Relaxed surfaces of CTi2LiO2 (P63/mmc)

Miller indices refer to the conventional cell with roughly a = 3.0 Å, c = 15.0 Å. A slab's termination, or an adsorbate's site, needn't be the most stable one. Unless it was free, the lattice is the bulk crystal's, which may come from another functional.

A (0001) slab (4 C, 4 Li, 8 O and 8 Ti atoms), relaxed in r2SCAN with the first 10 atoms held:
24
Lattice="2.9714 0 0 0 5.1467 0 0 0 29.7923" pbc="T T F"
Ti 0 1.716 12.347
Ti 1.486 4.289 12.347
O 1.486 0.858 13.519
O 0 3.431 13.519
Li 0 0 14.896
Li 1.486 2.573 14.896
O 1.486 0.858 16.273
O 0 3.431 16.273
Ti 0 1.716 17.445
Ti 1.486 4.289 17.445
Li 0 0.029 7.838
O 1.486 4.35 8.678
O 0 1.664 8.776
Ti 1.486 0.883 9.927
Ti 0 3.401 9.868
C 1.486 2.585 11.118
C 0 5.135 11.129
C 0 0.011 18.675
C 1.486 2.561 18.664
Ti 1.486 0.828 19.925
Ti 0 3.457 19.865
O 1.486 4.237 21.016
O 0 1.777 21.115
Li 1.486 2.602 21.955

A (0001) slab (2 C, 2 Li, 4 O and 4 Ti atoms), relaxed in r2SCAN with the first 4 atoms held:
12
Lattice="2.9714 0 0 -1.4857 2.5733 0 0 0 28.4155" pbc="T T F"
Ti 0 1.716 12.347
O 1.486 0.858 13.519
Li 0 0 14.896
O 1.486 0.858 16.273
Li 0 0 7.743
O 0 1.716 8.612
Ti 1.486 0.858 9.941
C 0 0 11.121
Ti 0 1.716 17.439
C 0 0 18.653
Ti 1.486 0.858 19.978
O 0 1.716 20.91
